Relaxed point defects in GaAlN2 (Pna21)

Each is one defect in a periodic cell, named by the atoms that it adds and removes. Nearby atoms may have rearranged, and its site needn't be the most stable one. Unless it was free, the lattice is the bulk crystal's, which may come from another functional.

One N vacancy (Al32Ga32N63, net moment 1 μB), relaxed in r2SCAN:
127
Lattice="0 6.2826 -10.1836 0 0 -20.3671 -10.889 -12.5651 10.1836" pbc="T T T"
Ga -0.431 5.574 -27.936
N -0.506 5.426 -25.962
Ga -2.266 2.352 -25.458
N -2.245 2.318 -23.501
Ga -5.907 -0.784 -22.915
Al -3.169 0.783 -22.913
Al -0.448 2.352 -22.922
Ga -0.463 5.495 -22.912
N -5.924 -0.819 -20.954
N -3.147 0.75 -21.02
N -0.439 2.415 -21.045
N -0.477 5.471 -20.947
Ga -7.697 -3.923 -20.376
Al -4.986 -2.349 -20.367
Al -2.251 -0.772 -20.352
Ga -2.259 2.355 -20.382
N -5.018 -2.392 -18.474
N -2.285 -0.754 -18.461
N -7.694 -3.968 -18.41
N -2.232 2.302 -18.418
Al -8.638 -5.504 -17.854
Al -5.893 -3.931 -17.822
Ga -3.177 -2.357 -17.814
Ga -5.904 -0.785 -17.821
Al -3.165 0.772 -17.816
Al -0.452 2.327 -17.834
Ga -0.463 5.495 -17.821
N -8.617 -5.532 -15.958
N -5.879 -3.899 -15.931
N -3.214 -2.33 -15.855
N -5.926 -0.823 -15.863
N -3.15 0.744 -15.922
N -0.418 2.377 -15.943
N -0.481 5.454 -15.865
Al -10.444 -8.657 -15.258
Al -7.73 -7.07 -15.286
Ga -4.987 -5.502 -15.276
Ga -7.716 -3.93 -15.282
Al -5.005 -2.362 -15.276
Al -2.294 -0.8 -15.25
Ga -2.262 2.349 -15.274
N -10.455 -8.678 -13.371
N -7.744 -7.028 -13.392
N -5.023 -2.394 -13.383
N -2.308 -0.754 -13.361
N -4.964 -5.464 -13.317
N -7.69 -3.965 -13.322
N -2.238 2.321 -13.315
Ga -8.624 -8.639 -12.729
Al -8.618 -5.496 -12.728
Al -5.896 -3.93 -12.733
Ga -3.189 -2.363 -12.723
Ga -5.906 -0.785 -12.731
Al -3.171 0.789 -12.722
Al -0.446 2.362 -12.722
Ga -0.448 5.515 -12.706
N -8.643 -8.601 -10.769
N -8.592 -5.529 -10.836
N -5.872 -3.893 -10.839
N -3.205 -2.321 -10.764
N -5.919 -0.822 -10.77
N -3.145 0.758 -10.831
N -0.422 2.411 -10.828
N -0.451 5.512 -10.739
Al -10.441 -8.638 -10.191
Al -7.717 -7.066 -10.185
Ga -4.98 -5.499 -10.183
Ga -7.707 -3.922 -10.183
Al -4.997 -2.357 -10.186
Al -2.273 -0.785 -10.187
Ga -2.257 2.365 -10.176
Ga -10.367 -11.702 -10.112
N -10.466 -8.694 -8.291
N -7.742 -7.035 -8.292
N -5.02 -2.391 -8.291
N -2.297 -0.757 -8.293
N -4.961 -5.463 -8.222
N -7.688 -3.958 -8.223
N -2.244 2.317 -8.218
Ga -8.629 -8.64 -7.641
Al -8.616 -5.496 -7.64
Al -5.893 -3.93 -7.639
Ga -3.18 -2.361 -7.639
Ga -5.914 -0.783 -7.641
Al -3.172 0.781 -7.638
Al -0.452 2.366 -7.633
N -8.65 -8.606 -5.683
N -8.592 -5.533 -5.748
N -5.869 -3.894 -5.748
N -3.2 -2.327 -5.68
N -5.934 -0.823 -5.683
N -3.152 0.742 -5.745
N -0.43 2.38 -5.742
Ga -10.445 -11.805 -5.085
Al -10.441 -8.641 -5.094
Al -7.719 -7.071 -5.099
Ga -4.986 -5.5 -5.089
Ga -7.704 -3.924 -5.097
Al -4.997 -2.356 -5.095
Al -2.271 -0.79 -5.089
N -10.467 -8.666 -3.198
N -7.738 -7.039 -3.209
N -5.012 -2.387 -3.201
N -2.285 -0.75 -3.194
N -10.411 -11.741 -3.124
N -4.964 -5.461 -3.13
N -7.678 -3.955 -3.141
Al -8.607 -5.494 -2.568
Ga -8.63 -8.64 -2.548
Al -5.888 -3.924 -2.548
Ga -3.176 -2.352 -2.54
N -8.551 -5.525 -0.692
N -5.858 -3.884 -0.654
N -8.648 -8.602 -0.589
N -3.188 -2.308 -0.58
Ga -10.428 -11.77 0.001
Al -10.44 -8.609 0.016
Al -7.717 -7.066 -0.022
Ga -4.982 -5.496 -0.002
N -10.475 -8.65 1.908
N -7.764 -7.032 1.875
N -10.411 -11.742 1.963
N -4.968 -5.466 1.959
Ga -8.643 -8.641 2.548
N -8.653 -8.607 4.505
Ga -10.428 -11.789 5.088
N -10.402 -11.742 7.042
